Relaxed structures from a DFT study of the I2 stacking fault on (0001) in a random wurtzite Al0.833Y0.167N alloy

They can include metastable forms and reference structures, such as a clean host or a free molecule. Learned potentials proposed many of the starting structures, and made any amorphous part.

The alloy (Al60N72Y12), relaxed in r2SCAN:
144
Lattice="9.6768 -5.5869 0 0 11.1738 0 -1.6128 -0.9311 15.3642" pbc="T T T"
Y 1.512 8.425 0.081
Al 6.406 0.054 0.247
Al -0.015 0.181 0.25
Al 7.956 2.721 0.222
Y 4.954 -2.765 0.279
Al 8.096 -2.786 0.273
Al 9.505 -0.072 0.278
Al 3.189 0.174 0.318
Al 4.854 2.814 0.329
Al 3.327 5.46 0.313
Al 6.567 5.522 0.265
Al 1.597 2.862 0.369
N -0.032 0.319 2.129
N 7.88 2.635 2.118
N 7.988 -2.762 2.216
N 6.384 -0.086 2.16
N 9.392 -0.109 2.157
N 3.508 5.438 2.199
N 6.547 5.585 2.212
N 1.732 8.48 2.248
N 3.189 0.029 2.337
N 1.58 2.885 2.281
N 4.841 2.773 2.363
N 4.884 -2.843 2.488
Al 8.057 -4.544 2.839
Al 4.878 0.858 2.786
Al 7.928 0.857 2.815
Al 1.537 1.065 2.833
Al -0.126 3.729 2.845
Al 6.507 3.739 2.783
Al 3.273 -1.927 2.925
Al 6.447 -1.86 2.922
Al 3.206 3.715 2.865
Y 1.619 6.39 2.866
Al 4.939 6.443 2.888
Y -0.091 9.444 2.932
N 5.091 0.758 4.62
N 1.355 1.08 4.708
N 6.865 3.879 4.682
N 8.084 -4.573 4.784
N 3.239 -2.173 4.815
N 6.479 -1.891 4.827
N 8.11 0.916 4.76
N -0.118 3.806 4.764
N 2.966 3.863 4.795
N 4.873 6.418 4.789
N 1.544 6.524 5.098
Y 4.958 2.842 5.168
N 0.152 9.376 5.157
Y 3.187 -0.034 5.294
Al 1.409 2.856 5.337
Al 6.54 5.667 5.349
Al 4.894 -2.883 5.38
Al 8.051 -2.755 5.417
Al 6.549 -0.06 5.413
Al 8.224 2.732 5.414
Al -0.056 0.101 5.519
Al -0.039 5.57 5.501
Al 3.212 5.663 5.46
Al 1.672 8.32 5.611
N 8.307 2.548 7.236
N 1.328 2.646 7.225
N 6.427 5.816 7.219
N 4.876 -2.732 7.318
N 8.018 -2.738 7.335
N 6.494 -0.04 7.34
N 4.944 2.576 7.325
N 3.288 5.801 7.325
N 0.018 5.475 7.441
N -0.065 0.02 7.465
N 3.243 0.01 7.495
N 1.71 8.381 7.585
Al 0.013 9.253 7.829
Al 7.96 -4.532 7.909
Al 6.443 -1.845 7.945
Y 3.164 3.662 7.913
Al 4.863 6.642 7.943
Al 3.354 -1.81 7.996
Al 8.1 0.839 7.972
Al 1.614 0.923 7.954
Al 4.906 0.86 8.016
Al -0.076 3.632 8
Y 6.641 3.748 8.032
Al 1.633 6.448 7.964
N -0.318 9.206 9.694
N 7.738 -4.533 9.772
N 1.853 1.062 9.815
N 6.422 -1.82 9.869
N 3.479 -1.699 9.867
N 8.012 0.894 9.885
N 4.94 0.976 9.929
N 1.638 6.175 9.925
N 4.808 6.548 9.894
N -0.034 3.575 9.979
N 3.334 3.662 10.097
N 6.429 3.732 10.222
Y 1.614 8.39 10.297
Y -0.075 0.104 10.387
Al -0.097 5.477 10.426
Al 4.87 -2.769 10.531
Al 7.893 -2.802 10.479
Al 6.431 -0.024 10.51
Al 3.356 0.094 10.484
Al 3.352 5.471 10.523
Al 8.009 2.72 10.615
Al 1.742 2.778 10.583
Al 6.372 5.613 10.592
Al 4.894 2.751 10.656
N -0.275 5.642 12.28
N 7.716 -2.924 12.356
N 6.335 -0.065 12.422
N 3.238 0.071 12.421
N 3.546 5.413 12.401
N 4.697 -2.836 12.479
N 1.855 2.727 12.461
N 8.124 2.789 12.544
N 6.535 5.542 12.485
N 1.55 8.69 12.537
N -0.007 0.197 12.612
N 4.961 2.706 12.556
Y 1.67 6.486 12.848
Al 6.283 -1.903 13.046
Al 7.889 0.881 13.006
Y -0.097 3.618 13.043
Al 7.997 -4.631 13.118
Al 3.174 -1.709 13.061
Al 4.816 0.906 13.088
Al 1.685 0.965 13.142
Al 3.405 3.642 13.086
Al 6.514 3.696 13.077
Al 4.968 6.446 13.057
Al -0.015 9.528 13.121
N 7.767 0.742 14.91
N 8.083 -4.507 15.026
N 6.319 -1.918 14.972
N 3.148 -1.571 14.972
N -0.017 -1.506 15.01
N 4.757 0.934 15.015
N 3.337 3.673 15.035
N 6.548 3.673 15.046
N 1.658 6.253 15.009
N 5.105 6.355 14.953
N 1.613 1.077 15.112
N -0.042 3.771 15.286

The alloy (Al60N72Y12), relaxed in r2SCAN:
144
Lattice="9.6768 -5.5869 0 0 11.1738 0 0 1.8623 15.3815" pbc="T T T"
Al 8.012 2.842 0.228
Al 8.171 -2.849 0.275
Y 6.564 -0.007 0.254
Al 1.634 2.94 0.296
Al 4.808 2.959 0.299
Al 9.557 5.504 0.252
Al 0.031 5.584 0.299
Al 6.459 5.609 0.302
Al 1.425 8.297 0.311
Al 4.962 8.286 0.292
Al 3.228 5.666 0.413
N 7.99 2.71 2.146
N 9.481 5.424 2.139
N 8.158 -2.788 2.214
N 9.593 0.016 2.234
N 3.403 0.063 2.152
N 1.6 3.069 2.175
N 1.311 8.255 2.182
N 5.138 8.258 2.176
N 4.801 2.825 2.321
N 6.452 5.574 2.347
N 3.213 5.684 2.316
N 6.506 -0.047 2.469
Al 9.525 3.644 2.823
Al 6.485 3.656 2.777
Al 8.119 6.538 2.793
Y 3.231 9.169 2.84
Al 6.562 -1.919 2.889
Al 4.897 0.866 2.896
Al 8.058 0.934 2.918
Y 1.574 1.004 2.894
Al 0.004 3.818 2.852
Al 3.166 3.856 2.85
Al 1.486 6.507 2.858
Al 4.835 6.525 2.864
N 6.695 3.551 4.612
N 2.984 3.876 4.724
N 8.456 6.679 4.695
N 6.488 -1.945 4.782
N 4.846 0.622 4.792
N 8.088 0.907 4.828
N 0.02 3.81 4.789
N 1.495 6.593 4.772
N 4.585 6.675 4.794
N 0.032 9.299 4.761
N 1.762 0.992 5.119
N 3.149 9.328 5.071
Y 6.56 5.629 5.179
Al 8.147 -2.703 5.349
Y 4.804 2.752 5.314
Al 3.029 5.653 5.345
Al 6.502 -0.08 5.38
Al 9.661 0.038 5.421
Al 8.154 2.738 5.414
Al 4.824 8.476 5.441
Al 0.155 11.121 5.404
Al 1.559 2.888 5.501
Al 1.567 8.367 5.484
Al 3.28 -0.054 5.599
N 8.034 -2.547 7.215
N 2.948 5.444 7.244
N 0.241 10.939 7.228
N 6.486 0.078 7.324
N 9.633 0.057 7.34
N 8.098 2.763 7.342
N 6.544 5.372 7.34
N 4.897 8.625 7.294
N 1.622 8.277 7.413
N 1.548 2.809 7.45
N 4.852 2.806 7.521
N 3.316 0.017 7.569
Al 1.619 0.881 7.837
Al 6.467 -1.73 7.936
Al 9.583 -1.745 7.907
Al 8.063 0.959 7.946
Y 4.775 6.497 7.902
Al 3.235 9.253 7.929
Al 4.959 0.986 8.012
Al 3.216 3.713 7.974
Al 6.512 3.658 8.037
Al 1.538 6.444 7.993
Y 8.246 6.56 8.013
Al 0.034 9.224 7.961
N 1.28 0.822 9.698
N 9.361 -1.763 9.77
N 6.403 -1.834 9.886
N 8.064 0.979 9.875
N 5.09 1.077 9.889
N 9.623 3.685 9.877
N 3.444 3.83 9.851
N 3.237 8.966 9.851
N 6.546 3.766 9.964
N 1.583 6.395 9.971
N 4.923 6.495 10.083
N 8.007 6.547 10.196
Y 3.211 -0.028 10.296
Al 1.539 8.305 10.435
Al 6.52 0.015 10.495
Al 9.543 -0.028 10.454
Al 8.058 2.775 10.54
Y 1.525 2.861 10.464
Al 4.965 2.865 10.509
Al 3.342 5.588 10.539
Al 4.907 8.305 10.546
Al 7.961 -2.752 10.595
Al 9.571 5.509 10.573
Al 6.468 5.573 10.633
N 9.441 -0.212 12.324
N 1.398 8.512 12.298
N 6.443 -0.046 12.407
N 3.464 5.53 12.397
N 5.061 8.299 12.444
N 8.1 -2.814 12.512
N 3.156 0.328 12.497
N 7.992 2.74 12.487
N 4.876 2.812 12.487
N 6.491 5.558 12.522
N 9.615 5.568 12.469
N 1.624 2.838 12.725
Al 8.04 0.842 13.011
Al 4.892 0.942 12.96
Y 1.553 6.451 13.001
Al 6.539 -1.879 13.094
Al 1.47 0.941 13.095
Al 9.554 3.726 13.057
Al 3.309 3.797 13.076
Al 6.432 3.768 13.083
Al 4.951 6.505 13.097
Al 8.034 6.515 13.055
Y 3.239 9.393 13.131
Al 9.638 -1.912 13.171
N 4.942 0.642 14.831
N 8.344 0.759 14.912
N 6.556 -1.903 15.035
N 9.553 3.657 14.987
N 6.37 3.969 14.988
N 3.237 4.064 14.972
N 7.98 6.531 15.006
N 1.302 11.905 14.989
N 0.073 3.678 15.106
N 4.828 6.659 15.094
N 1.66 6.654 15.216
Y 3.168 1.857 15.356
N 3.192 9.379 15.357

The alloy (Al60N72Y12), relaxed in r2SCAN:
144
Lattice="9.6768 -5.5869 0 0 11.1738 0 1.6128 -0.9311 15.3806" pbc="T T T"
Y 4.789 -2.729 0.09
Al 3.226 0.163 0.225
Al 6.53 5.486 0.202
Y 8.151 -2.772 0.269
Al 9.624 0.047 0.271
Al 6.423 0.176 0.297
Al 1.653 2.754 0.32
Al 8.062 2.824 0.301
Al 4.825 2.872 0.278
Al 3.09 5.478 0.322
Al 1.489 8.298 0.283
Al 0.089 11.1 0.292
N 3.2 0.306 2.112
N 6.7 5.471 2.109
N 9.758 -5.599 2.231
N 4.999 -2.676 2.238
N 9.604 -0.079 2.181
N 4.803 2.902 2.212
N 3 5.46 2.204
N 1.403 8.215 2.169
N 6.423 0.04 2.319
N 1.551 2.796 2.252
N 8.051 2.789 2.346
N 8.113 -2.841 2.482
Al 8.101 0.874 2.788
Al 4.768 1.079 2.8
Al 6.417 3.741 2.812
Al 9.718 3.736 2.808
Al 1.492 6.427 2.825
Al 6.522 -1.904 2.927
Al 9.68 -1.868 2.921
Y 3.15 -1.742 2.908
Al 1.608 1.02 2.853
Al 3.116 3.711 2.859
Y 4.861 6.422 2.906
Al 8.149 6.446 2.869
N 8.303 0.768 4.624
N 4.577 1.094 4.683
N 6.164 3.895 4.748
N 10.059 3.876 4.71
N 6.464 -2.162 4.816
N 9.698 -1.892 4.83
N 1.624 1.004 4.793
N 3.102 3.797 4.775
N 8.081 6.42 4.776
N 1.654 6.496 4.766
N 3.372 -1.794 5.132
N 4.761 6.537 5.128
Y 8.143 2.853 5.161
Y 6.402 -0.025 5.298
Al 4.632 2.862 5.335
Al 9.749 -5.506 5.355
Al 8.115 -2.878 5.385
Al 9.764 -0.057 5.412
Al 1.593 2.827 5.42
Al 1.764 8.321 5.406
Al 3.167 0.102 5.508
Al 3.178 5.565 5.503
Al 6.429 5.671 5.467
Al 4.893 8.337 5.616
N 9.642 -5.351 7.227
N 4.555 2.645 7.226
N 1.86 8.141 7.229
N 8.103 -2.727 7.328
N 9.713 -0.037 7.34
N 8.148 2.579 7.315
N 1.561 2.846 7.341
N 6.514 5.806 7.326
N 3.234 5.468 7.437
N 3.161 0.018 7.46
N 6.469 0.011 7.498
N 4.938 -2.781 7.579
Al 3.241 9.252 7.839
Al 1.507 1.051 7.913
Y 6.383 3.673 7.922
Al 4.845 6.455 7.942
Al 8.081 -4.526 7.955
Al 6.579 -1.805 8.003
Al 9.67 -1.838 7.959
Al 4.839 0.92 7.957
Al 8.129 0.866 8.016
Al 3.143 3.628 8.001
Y 9.853 3.743 8.009
Al 1.646 6.43 7.96
N 2.932 9.195 9.698
N 1.287 1.046 9.782
N 5.082 1.049 9.817
N 8.018 -4.615 9.912
N 9.662 -1.804 9.898
N 6.713 -1.695 9.875
N 8.175 0.991 9.93
N 4.839 6.173 9.883
N 1.564 6.494 9.863
N 3.184 3.566 9.988
N 6.554 3.674 10.097
N 9.65 3.734 10.203
Y 4.861 -2.804 10.317
Y 3.157 0.08 10.394
Al 3.119 5.484 10.406
Al 8.11 -2.754 10.543
Al 9.678 0.012 10.526
Al 6.602 0.101 10.486
Al 1.436 2.766 10.502
Al 6.528 5.49 10.519
Al 4.969 2.77 10.563
Al 9.589 5.609 10.583
Al 1.559 8.312 10.597
Al 8.112 2.767 10.662
N 2.919 5.638 12.255
N 10.943 -2.984 12.411
N 9.612 0.019 12.447
N 6.525 0.089 12.421
N 5.078 2.694 12.425
N 6.67 5.451 12.388
N 7.983 -2.802 12.492
N 9.739 5.537 12.477
N 1.676 8.39 12.51
N 4.866 -2.526 12.558
N 3.272 0.049 12.619
N 8.161 2.754 12.572
Y 4.784 6.479 12.948
Al 6.472 -1.685 13.045
Y 3.133 3.593 12.973
Al 8.143 6.441 12.999
Al 9.545 -1.813 13.054
Al 1.606 0.833 13.112
Al 4.936 0.933 13.098
Al 8.08 0.96 13.133
Al 6.574 3.673 13.08
Al 9.741 3.704 13.072
Al 1.497 6.543 13.067
Al 3.251 -1.8 13.176
N 8.114 6.279 14.865
N 9.594 -1.593 14.961
N 6.464 -1.497 14.956
N 1.846 0.762 15.007
N 11.202 0.939 15.009
N 4.872 1.047 15.014
N 6.423 3.747 15.044
N 9.776 3.684 15.023
N 8.059 1.06 15.099
N 4.563 6.325 15.141
N 3.295 9.246 15.108
N 3.093 3.644 15.186

The alloy (Al60N72Y12), relaxed in r2SCAN:
144
Lattice="9.6768 -5.5869 0 0 11.1738 0 0 -1.8623 15.3633" pbc="T T T"
Y 6.589 -1.893 0.154
Y 3.194 -1.768 0.219
Al 1.529 1.028 0.219
Al 8.139 1.013 0.225
Al 9.563 3.805 0.192
Al 8.046 6.453 0.247
Al 4.886 1.045 0.29
Al 3.238 3.642 0.28
Al 6.45 3.707 0.26
Al 0.043 3.76 0.345
Al 4.899 6.364 0.25
Al 1.531 6.458 0.325
N 9.478 3.921 2.071
N 5.08 6.569 2.126
N 8.073 -4.618 2.196
N 1.579 0.94 2.162
N 8.043 0.968 2.173
N 3.19 3.472 2.168
N 1.348 6.5 2.193
N 9.622 -1.878 2.258
N 4.893 0.959 2.269
N 6.416 3.707 2.251
N 6.518 -1.882 2.376
N 3.502 -1.716 2.451
Al 8.092 2.858 2.74
Al 9.644 -5.499 2.784
Al 6.513 -0.033 2.779
Al 3.222 0.133 2.848
Al 1.55 2.759 2.828
Al 4.785 2.785 2.842
Y 3.224 5.566 2.849
Al 6.529 5.581 2.816
Al 4.981 -2.865 2.873
Al 8.073 -2.819 2.903
Al 9.572 -0.029 2.863
Y 1.549 8.527 3.001
N 6.684 -0.146 4.638
N 2.982 0.187 4.73
N 8.473 2.93 4.672
N 6.487 5.51 4.737
N 4.867 -3.175 4.781
N 8.071 -2.862 4.822
N 0.029 0.068 4.753
N 1.497 2.866 4.758
N 4.581 2.949 4.796
N 0.032 5.561 4.795
N 3.141 5.596 5.093
Y 6.556 1.923 5.194
N 1.776 8.446 5.221
Y 4.783 -1.02 5.267
Al 8.149 4.737 5.323
Al 6.506 -3.837 5.428
Al 9.662 -3.697 5.409
Al 8.138 -1.004 5.41
Al 3.028 1.945 5.368
Al 4.818 4.749 5.441
Al 0.158 7.386 5.437
Al 1.567 -0.812 5.531
Al 1.569 4.631 5.499
Al 3.299 7.376 5.637
N 2.943 1.723 7.25
N 8.021 4.903 7.195
N 9.627 -3.666 7.334
N 8.096 -0.975 7.339
N 6.543 1.651 7.332
N 4.898 4.894 7.308
N 0.232 7.213 7.261
N 6.481 -3.657 7.35
N 1.625 4.544 7.434
N 1.539 -0.9 7.476
N 4.847 -0.939 7.482
N 3.325 7.452 7.596
Al 1.631 8.325 7.834
Al 9.563 -5.462 7.897
Y 4.769 2.76 7.908
Al 8.053 -2.769 7.955
Al 4.951 -2.748 8.031
Al 6.51 -0.076 8.004
Al 3.225 -0.011 7.957
Al 1.532 2.709 8.001
Y 8.239 2.836 8.013
Al 0.03 5.493 7.964
Al 3.235 5.53 7.958
Al 6.462 5.717 7.957
N 1.312 8.274 9.714
N 9.325 -5.474 9.754
N 3.457 0.103 9.822
N 5.075 -2.652 9.91
N 8.038 -2.736 9.887
N 6.551 0.039 9.921
N 9.633 -0.032 9.873
N 3.23 5.25 9.889
N 6.389 5.621 9.915
N 1.573 2.645 9.974
N 4.916 2.732 10.088
N 8.009 2.808 10.195
Y 1.514 -0.829 10.398
Al 1.522 4.554 10.426
Y 3.211 7.433 10.384
Al 9.512 -3.743 10.454
Al 8.065 -0.925 10.518
Al 4.973 -0.844 10.487
Al 4.902 4.543 10.526
Al 6.501 -3.696 10.555
Al 3.337 1.828 10.566
Al 6.475 1.82 10.635
Al 9.594 1.797 10.581
Al 7.954 4.686 10.58
N 9.365 -3.896 12.315
N 1.362 4.725 12.281
N 4.889 -0.871 12.413
N 8.026 -0.921 12.443
N 3.434 1.733 12.439
N 5.055 4.472 12.395
N 6.402 -3.744 12.532
N 6.517 1.779 12.533
N 9.671 1.887 12.482
N 8.084 4.618 12.472
N 1.564 -0.805 12.642
N 3.177 7.732 12.672
Al 8.043 -2.757 13.01
Al 4.859 -2.643 13.044
Al 9.599 0.047 13.049
Y 1.514 2.671 13.015
Al 8.045 2.78 13.042
Y 3.236 5.536 13.025
Al 6.498 5.48 13.031
Al 9.563 -5.593 13.122
Al 3.29 -0.04 13.104
Al 6.467 -0.013 13.099
Al 4.951 2.679 13.077
Al 1.502 8.52 13.128
N 8.376 -2.609 14.89
N 4.927 -2.508 14.902
N 6.441 5.309 14.89
N 9.579 -5.496 15.043
N 3.228 -0.02 15.021
N 6.501 0.028 15.033
N 4.834 2.675 15.032
N 7.987 2.786 14.973
N 0.037 5.67 14.979
N 1.33 8.568 14.988
N 1.656 2.739 15.236
N 3.222 5.314 15.216

The alloy (Al60N72Y12), relaxed in r2SCAN:
144
Lattice="9.6768 -5.5869 0 0 11.1738 0 1.6128 0.9311 15.3629" pbc="T T T"
Y 6.6 -1.871 0.056
Y 3.1 9.378 0.141
Al 8.184 0.998 0.205
Al 1.478 1.1 0.173
Al 4.944 1.074 0.266
Al 3.248 3.688 0.32
Al 6.484 3.698 0.256
Al 9.605 3.782 0.26
Al 4.823 6.274 0.251
Al 8.019 6.439 0.276
Al 9.713 -1.801 0.352
Al 1.606 6.454 0.373
N 8.148 0.916 2.135
N 1.397 1.166 2.062
N 4.792 6.218 2.143
N 5.116 1.082 2.186
N 3.215 3.687 2.232
N 6.521 3.72 2.249
N 9.661 3.771 2.199
N 6.659 -1.806 2.25
N 9.66 -1.813 2.269
N 1.565 6.516 2.286
N 8.014 6.491 2.258
N 3.023 9.317 2.352
Al 8.134 2.729 2.72
Al 9.718 5.665 2.733
Al 6.587 -0.016 2.792
Al 1.57 2.891 2.822
Al 4.866 2.89 2.809
Al 3.157 5.528 2.831
Al 6.391 5.544 2.816
Al 8.124 -2.804 2.861
Al 9.667 0.004 2.87
Y 3.206 0.224 2.944
Y 4.851 8.292 2.95
Al 1.522 8.359 2.904
N 8.3 2.585 4.572
N 6.467 -0.306 4.74
N 4.618 2.933 4.703
N 10.077 5.731 4.679
N 8.089 -2.871 4.774
N 9.663 -0.062 4.801
N 1.639 2.862 4.779
N 3.112 5.656 4.764
N 6.194 5.732 4.784
N 1.637 8.345 4.831
Y 8.176 4.677 5.133
N 3.393 0.077 5.181
N 4.77 8.388 5.174
Al 9.757 -3.644 5.344
Y 6.422 1.803 5.342
Al 4.639 4.71 5.348
Al 8.096 -1.025 5.41
Al 9.75 1.778 5.407
Al 1.582 4.687 5.406
Al 1.79 10.189 5.418
Al 3.184 1.972 5.529
Al 3.179 7.42 5.528
Al 6.443 7.522 5.478
Al 4.912 -0.977 5.627
N 9.634 -3.483 7.214
N 4.547 4.495 7.233
N 8.08 -0.862 7.342
N 9.701 1.815 7.34
N 8.149 4.413 7.278
N 1.551 4.713 7.332
N 6.52 7.661 7.342
N 1.857 10.014 7.251
N 3.154 1.887 7.476
N 6.461 1.854 7.538
N 3.234 7.331 7.451
N 4.94 -0.917 7.599
Al 3.242 -0.051 7.854
Al 1.5 2.912 7.901
Y 6.383 5.519 7.893
Al 8.077 -2.665 7.965
Al 9.656 0.021 7.957
Al 8.127 2.714 8.019
Al 4.825 2.774 7.977
Al 3.141 5.493 7.992
Y 9.835 5.61 7.984
Al 1.642 8.291 7.955
Al 4.851 8.323 7.952
Al 6.563 0.041 8.057
N 2.927 -0.095 9.728
N 1.265 2.907 9.759
N 5.06 2.898 9.836
N 8.006 -2.75 9.923
N 6.69 0.141 9.936
N 9.644 0.059 9.89
N 8.164 2.841 9.929
N 4.844 8.051 9.896
N 1.568 8.356 9.862
N 3.188 5.437 9.957
N 6.53 5.52 10.075
N 9.623 5.607 10.173
Y 4.819 -0.941 10.392
Y 3.122 1.974 10.428
Al 1.452 4.642 10.442
Al 3.131 7.346 10.411
Al 9.684 1.876 10.513
Al 6.584 1.956 10.497
Al 6.522 7.333 10.512
Al 9.564 -3.696 10.581
Al 8.113 -0.907 10.578
Al 4.944 4.629 10.565
Al 8.095 4.623 10.636
Al 1.525 10.182 10.576
N 1.302 4.492 12.294
N 2.969 7.509 12.265
N 6.501 1.935 12.431
N 9.654 1.883 12.431
N 5.037 4.538 12.435
N 6.678 7.247 12.383
N 9.685 -3.771 12.485
N 8.146 4.58 12.529
N 1.606 10.269 12.48
N 8.007 -0.954 12.572
N 4.764 -0.63 12.686
N 3.166 2.022 12.674
Al 9.672 0.05 12.984
Y 3.119 5.471 13.038
Y 4.855 8.324 12.967
Al 8.093 -2.935 13.069
Al 3.087 0.165 13.13
Al 6.447 0.164 13.064
Al 1.467 2.809 13.121
Al 4.905 2.78 13.132
Al 8.103 2.788 13.086
Al 6.567 5.457 13.067
Al 9.673 5.566 13.071
Al 1.556 8.43 13.06
N 10.019 0.201 14.844
N 6.493 0.292 14.933
N 11.115 -2.662 15.028
N 2.893 0.242 14.984
N 8.173 2.823 15.001
N 6.468 5.414 14.999
N 9.64 5.561 15.018
N 8.004 8.061 14.956
N 1.709 8.462 15.007
N 4.846 2.81 15.059
N 4.848 8.089 15.129
N 3.268 5.541 15.257

The alloy (Al60N72Y12), relaxed in r2SCAN:
144
Lattice="9.6768 -5.5869 0 0 11.1738 0 -1.6128 0.9311 15.3768" pbc="T T T"
Y 3.19 -1.792 0.106
Y 6.566 -1.877 0.23
Al 4.912 1.041 0.246
Al 8.133 0.987 0.234
Al 1.608 1.066 0.204
Al 6.476 3.732 0.23
Al 9.558 3.742 0.201
Al 7.994 6.488 0.171
Al 0.03 3.735 0.315
Al 3.275 3.694 0.322
Al 1.568 6.367 0.316
Al 4.816 6.351 0.31
N 7.858 -4.449 2.055
N 1.863 1.09 2.146
N -0.204 9.236 2.087
N 4.921 0.946 2.171
N 8.024 0.904 2.188
N -0.074 3.698 2.22
N 6.46 3.778 2.176
N 1.515 6.249 2.194
N 3.44 -1.78 2.285
N 3.299 3.729 2.297
N 4.799 6.481 2.305
N 6.451 -1.822 2.461
Al 4.931 2.762 2.741
Al 3.36 0.016 2.806
Y -0.009 0.126 2.837
Al 7.993 2.756 2.808
Al 1.614 2.889 2.795
Al -0.105 5.53 2.841
Al 3.14 5.561 2.838
Al 6.491 5.657 2.757
Al 4.888 -2.796 2.92
Al 8.025 -2.733 2.899
Al 6.448 0.017 2.894
Y 1.606 8.316 2.926
N 5.102 2.633 4.588
N 1.38 2.936 4.687
N 6.842 5.74 4.692
N 8.093 -2.735 4.831
N 3.244 -0.267 4.751
N 6.447 -0.022 4.824
N 8.125 2.777 4.756
N -0.137 5.655 4.768
N 2.94 5.744 4.802
N 4.845 8.308 4.822
N 0.163 0.062 5.092
Y 4.935 4.716 5.148
N 1.536 8.409 5.152
Y 3.212 1.845 5.334
Al 1.393 4.709 5.348
Al 6.521 -3.64 5.371
Al 4.871 -1.002 5.419
Al 8.025 -0.898 5.424
Al 6.549 1.814 5.399
Al 8.242 4.613 5.396
Al -0.038 1.944 5.508
Al -0.043 7.428 5.513
Al 3.196 7.537 5.487
Al 1.682 -0.957 5.61
N 6.405 -3.493 7.237
N 8.319 4.427 7.232
N 1.31 4.49 7.233
N 4.857 -0.854 7.346
N 8 -0.877 7.344
N 6.491 1.832 7.335
N 4.925 4.428 7.29
N 3.279 7.671 7.348
N 0.009 7.333 7.442
N -0.066 1.864 7.465
N 3.241 1.865 7.529
N 1.708 -0.907 7.581
Al 7.957 -2.682 7.903
Y 3.147 5.526 7.885
Al 0.018 11.115 7.872
Al 4.847 -2.663 7.963
Al 3.332 0.048 8.044
Al 6.436 0.031 7.953
Al 4.909 2.723 8.017
Al 8.101 2.71 7.96
Al 1.596 2.769 7.971
Al -0.088 5.494 7.997
Y 6.62 5.604 8.004
Al 1.618 8.334 7.952
N -0.297 11.065 9.737
N 7.727 -2.682 9.766
N 1.834 2.897 9.831
N 4.783 -2.751 9.915
N 3.459 0.142 9.921
N 6.426 0.061 9.885
N 4.945 2.842 9.928
N 8.018 2.77 9.87
N 1.614 8.057 9.891
N -0.037 5.439 9.969
N 3.308 5.524 10.064
N 6.403 5.607 10.2
Y -0.096 1.964 10.432
Al -0.092 7.349 10.417
Y 1.601 10.229 10.412
Al 7.9 -0.948 10.455
Al 6.457 1.869 10.524
Al 3.362 1.956 10.485
Al 3.295 7.338 10.501
Al 4.891 -0.902 10.554
Al 1.729 4.629 10.558
Al 4.865 4.623 10.641
Al 7.981 4.589 10.597
Al 6.342 7.485 10.587
N 7.751 -1.107 12.318
N -0.255 7.507 12.271
N 3.283 1.929 12.412
N 6.417 1.863 12.448
N 1.835 4.54 12.426
N 3.449 7.259 12.367
N 4.786 -0.954 12.514
N 4.91 4.579 12.539
N 8.062 4.673 12.503
N 6.461 7.42 12.496
N 1.555 -0.65 12.706
N -0.035 1.995 12.676
Al 6.418 0.022 13.021
Al 3.26 0.151 13.034
Y -0.092 5.451 13.004
Al 6.44 5.576 13.049
Y 1.627 8.306 12.996
Al 4.854 8.287 13.042
Al 7.954 -2.799 13.136
Al 1.703 2.78 13.112
Al 4.868 2.783 13.1
Al 7.994 2.817 13.065
Al 3.345 5.485 13.081
Al -0.124 0.146 13.161
N 6.741 0.158 14.898
N 3.336 0.288 14.878
N 4.734 8.126 14.912
N -0.305 0.204 15.042
N 1.665 2.828 15.028
N 4.915 2.835 15.029
N 3.235 5.487 15.035
N 6.4 5.591 14.976
N -1.555 8.405 14.998
N 7.977 -2.724 15.053
N 0.043 5.462 15.218
N 1.58 8.077 15.176
